Relaxed crystal structures

PtSiSb2 (P4/mmm), relaxed in r2SCAN+rVV10:
{"group": "P4/mmm", "cell": {"a": 3.045, "c": 19.675}, "sites": [["Pt", "2g", 0, 0, 0.116], ["Si", "2h", 0.5, 0.5, 0.0593], ["Sb", "2g", 0, 0, 0.2547], ["Sb", "2h", 0.5, 0.5, 0.4277]]}

PtSiSb2 (P21/c), relaxed in r2SCAN+rVV10:
{"group": "P2_1/n", "cell": {"a": 8.999, "b": 9.198, "c": 8.897, "beta": 89.86}, "sites": [["Pt", "4e", 0.241, 0.2469, 0.2349], ["Pt", "4e", 0.7629, 0.2562, 0.256], ["Si", "4e", -0.0008, 0.3418, 0.1556], ["Sb", "4e", -0.0023, 0.3549, 0.8578], ["Si", "4e", 0.3414, 0.1509, -0.0011], ["Sb", "4e", 0.3548, 0.8605, 0.0006], ["Sb", "4e", 0.1547, -0.0027, 0.3374], ["Sb", "4e", 0.8441, -0.001, 0.3386]]}

PtSiSb2 (Cmc21), relaxed in r2SCAN+rVV10:
{"group": "Cmc2_1", "cell": {"a": 83.889, "b": 6.496, "c": 6.449}, "sites": [["Si", "4a", 0, 0.8373, 0.87], ["Si", "4a", 0, 0.8263, 0.4997], ["Si", "8b", 0.0238, 0.6776, -0.0027], ["Si", "8b", 0.0222, 0.6583, 0.3669], ["Si", "8b", 0.0479, 0.8389, 0.8727], ["Si", "8b", 0.0437, 0.8301, 0.5048], ["Pt", "8b", 0.0753, 0.7472, -0.0279], ["Sb", "8b", 0.0671, 0.3717, 0.846], ["Sb", "8b", 0.0858, 0.1217, 0.0991], ["Pt", "8b", 0.1149, 0.2493, -0.0249], ["Sb", "8b", 0.1052, 0.6248, 0.0982], ["Sb", "8b", 0.1245, 0.8745, 0.8508], ["Pt", "8b", 0.1534, 0.7499, -0.0246], ["Sb", "8b", 0.1438, 0.3751, 0.851], ["Sb", "8b", 0.1631, 0.1249, 0.0995], ["Pt", "8b", 0.1921, 0.2501, -0.025], ["Sb", "8b", 0.1824, 0.6249, 0.0992], ["Sb", "8b", 0.2017, 0.8752, 0.8509], ["Pt", "8b", 0.2307, 0.75, -0.025], ["Sb", "8b", 0.2211, 0.3751, 0.8508], ["Sb", "8b", 0.2403, 0.1249, 0.0991]]}

PtSiSb2 (P31), relaxed in r2SCAN+rVV10:
{"group": "P3_1", "cell": {"a": 12.785, "c": 7.81}, "sites": [["Pt", "3a", -0.0073, 0.6762, 0.5], ["Pt", "3a", 0.6691, 0.5159, 0.183], ["Pt", "3a", -0.0026, 0.1606, 0.489], ["Pt", "3a", 0.3336, 0.8244, 0.8304], ["Si", "3a", 0.8334, 0.6858, 0.3375], ["Si", "3a", 0.8378, 0.9948, 0.3282], ["Sb", "3a", 0.9279, 0.8797, 0.138], ["Sb", "3a", 0.7355, 0.7959, 0.5168], ["Si", "3a", 0.2734, 0.5535, 0.4513], ["Si", "3a", 0.0682, 0.4484, 0.8834], ["Sb", "3a", 0.1704, 0.3572, 0.6583], ["Sb", "3a", 0.1616, 0.6383, 0.6705], ["Sb", "3a", 0.5023, 0.0039, 0.9972], ["Sb", "3a", 0.4968, 0.3223, 0.0146], ["Sb", "3a", 0.6048, 0.2135, 0.8039], ["Sb", "3a", 0.392, 0.1106, 0.2109]]}

PtSiSb2 (Pbcn), relaxed in r2SCAN+rVV10:
{"group": "Pbcn", "cell": {"a": 16.805, "b": 6.44, "c": 6.458}, "sites": [["Si", "8d", 0.0188, 0.8376, 0.931], ["Pt", "8d", 0.1504, 0.7451, 0.0335], ["Sb", "8d", 0.1033, 0.3665, 0.9071], ["Sb", "8d", 0.2009, 0.1231, 0.1591]]}

PtSiSb2 (Pca21), no spin, relaxed in r2SCAN+rVV10:
{"group": "Pca2_1", "cell": {"a": 6.481, "b": 16.723, "c": 6.446}, "sites": [["Si", "4a", 0.0957, 0.0718, 0.873], ["Si", "4a", 0.0759, 0.0409, 0.5076], ["Pt", "4a", 0.9989, 0.2061, 0.9736], ["Sb", "4a", 0.6231, 0.1613, 0.8463], ["Sb", "4a", 0.3741, 0.2571, 0.0988], ["Pt", "4a", 0.4992, 0.4035, 0.9768], ["Sb", "4a", 0.8744, 0.3547, 0.1007], ["Sb", "4a", 0.124, 0.4516, 0.8525]]}

PtSiSb2 (Pca21), relaxed in r2SCAN+rVV10:
{"group": "Pca2_1", "cell": {"a": 6.492, "b": 33.504, "c": 6.447}, "sites": [["Si", "4a", 0.9277, 0.0329, 0], ["Si", "4a", 0.9068, 0.0243, 0.3683], ["Si", "4a", 0.0901, 0.0918, 0.8733], ["Si", "4a", 0.0801, 0.079, 0.5061], ["Pt", "4a", 0.9976, 0.1597, 0.9727], ["Sb", "4a", 0.622, 0.1382, 0.8461], ["Sb", "4a", 0.3727, 0.1855, 0.0988], ["Pt", "4a", 0.4993, 0.2584, 0.9759], ["Sb", "4a", 0.8746, 0.2341, 0.0993], ["Sb", "4a", 0.1244, 0.2824, 0.8518], ["Pt", "4a", -0.0001, 0.3549, 0.9764], ["Sb", "4a", 0.625, 0.3307, 0.8521], ["Sb", "4a", 0.3748, 0.3791, 0.1006], ["Pt", "4a", 0.5, 0.4516, 0.9762], ["Sb", "4a", 0.8749, 0.4275, 0.1004], ["Sb", "4a", 0.1251, 0.4758, 0.8521]]}

PtSb2 (Pa-3), no spin, relaxed in r2SCAN+rVV10:
{"group": "Pa-3", "cell": {"a": 6.478}, "sites": [["Pt", "4a", 0, 0, 0], ["Sb", "8c", 0.3753, 0.3753, 0.3753]]}

PtSiSb2 (Pmn21), relaxed in r2SCAN+rVV10:
{"group": "Pmn2_1", "cell": {"a": 4.034, "b": 84.008, "c": 5.355}, "sites": [["Si", "2a", 0, 0.1049, 0.8756], ["Si", "2a", 0, 0.9, 0.6119], ["Si", "2a", 0, 0.0809, 0.6302], ["Si", "2a", 0, 0.9213, 0.8882], ["Si", "2a", 0, 0.0576, 0.885], ["Si", "2a", 0, 0.9437, 0.628], ["Si", "2a", 0, 0.0346, 0.6287], ["Si", "2a", 0, 0.9662, 0.8855], ["Si", "2a", 0, 0.0117, 0.8853], ["Si", "2a", 0, 0.9889, 0.6285], ["Pt", "2a", 0, 0.1319, 0.6979], ["Sb", "2a", 0, 0.8764, 0.9108], ["Sb", "2a", 0, 0.8572, 0.4826], ["Pt", "2a", 0, 0.8285, 0.6971], ["Sb", "2a", 0, 0.1612, 0.4854], ["Sb", "2a", 0, 0.1815, 0.909], ["Pt", "2a", 0, 0.2101, 0.6977], ["Sb", "2a", 0, 0.8, 0.9102], ["Sb", "2a", 0, 0.7798, 0.4854], ["Pt", "2a", 0, 0.7513, 0.6976], ["Sb", "2a", 0, 0.2386, 0.4849], ["Sb", "2a", 0, 0.2588, 0.91], ["Pt", "2a", 0, 0.2874, 0.6976], ["Sb", "2a", 0, 0.7227, 0.9102], ["Sb", "2a", 0, 0.7025, 0.4853], ["Pt", "2a", 0, 0.6739, 0.6975], ["Sb", "2a", 0, 0.3159, 0.485], ["Sb", "2a", 0, 0.3361, 0.91], ["Pt", "2a", 0, 0.3647, 0.6977], ["Sb", "2a", 0, 0.6454, 0.9101], ["Sb", "2a", 0, 0.6252, 0.4852], ["Pt", "2a", 0, 0.5966, 0.6978], ["Sb", "2a", 0, 0.3933, 0.4853], ["Sb", "2a", 0, 0.4135, 0.9103], ["Pt", "2a", 0, 0.442, 0.6978], ["Sb", "2a", 0, 0.5681, 0.9103], ["Sb", "2a", 0, 0.5479, 0.4853], ["Pt", "2a", 0, 0.5193, 0.6978], ["Sb", "2a", 0, 0.4706, 0.4853], ["Sb", "2a", 0, 0.4908, 0.9103]]}

PtSiSb2 (C2/c), relaxed in r2SCAN+rVV10:
{"group": "C2/c", "cell": {"a": 83.956, "b": 6.497, "c": 6.46, "beta": 92.56}, "sites": [["Si", "8f", 0.0012, 0.8325, 0.9354], ["Si", "8f", 0.0244, 0.6736, 0.0781], ["Si", "8f", 0.0213, 0.6613, 0.4451], ["Si", "8f", 0.048, 0.8379, 0.9652], ["Si", "8f", 0.0431, 0.8322, 0.5955], ["Pt", "8f", 0.0752, 0.7469, 0.0801], ["Sb", "8f", 0.0667, 0.3713, 0.9487], ["Sb", "8f", 0.0855, 0.1223, 0.2127], ["Pt", "8f", 0.1146, 0.2492, 0.1056], ["Sb", "8f", 0.1049, 0.6244, 0.2237], ["Sb", "8f", 0.1242, 0.8743, 0.9869], ["Pt", "8f", 0.1532, 0.7495, 0.1283], ["Sb", "8f", 0.1435, 0.3749, 0.9981], ["Sb", "8f", 0.1628, 0.1248, 0.2577], ["Pt", "8f", 0.1919, 0.2497, 0.15], ["Sb", "8f", 0.1821, 0.6237, 0.2698], ["Sb", "8f", 0.2012, 0.874, 0.0317], ["Pt", "8f", 0.23, 0.7479, 0.1675], ["Sb", "8f", 0.221, 0.3742, 0.0405], ["Sb", "8f", 0.2397, 0.1167, 0.3046]]}

PtSiSb2 (P21/c), relaxed in r2SCAN:
{"group": "P2_1/n", "cell": {"a": 9.03, "b": 9.225, "c": 8.929, "beta": 89.83}, "sites": [["Pt", "4e", 0.2411, 0.2471, 0.2349], ["Pt", "4e", 0.7633, 0.2565, 0.2562], ["Si", "4e", -0.0006, 0.3421, 0.1556], ["Sb", "4e", -0.0021, 0.3549, 0.858], ["Si", "4e", 0.3417, 0.1509, -0.001], ["Sb", "4e", 0.3548, 0.8606, 0.0006], ["Sb", "4e", 0.1552, -0.0025, 0.338], ["Sb", "4e", 0.8445, -0.0009, 0.3383]]}
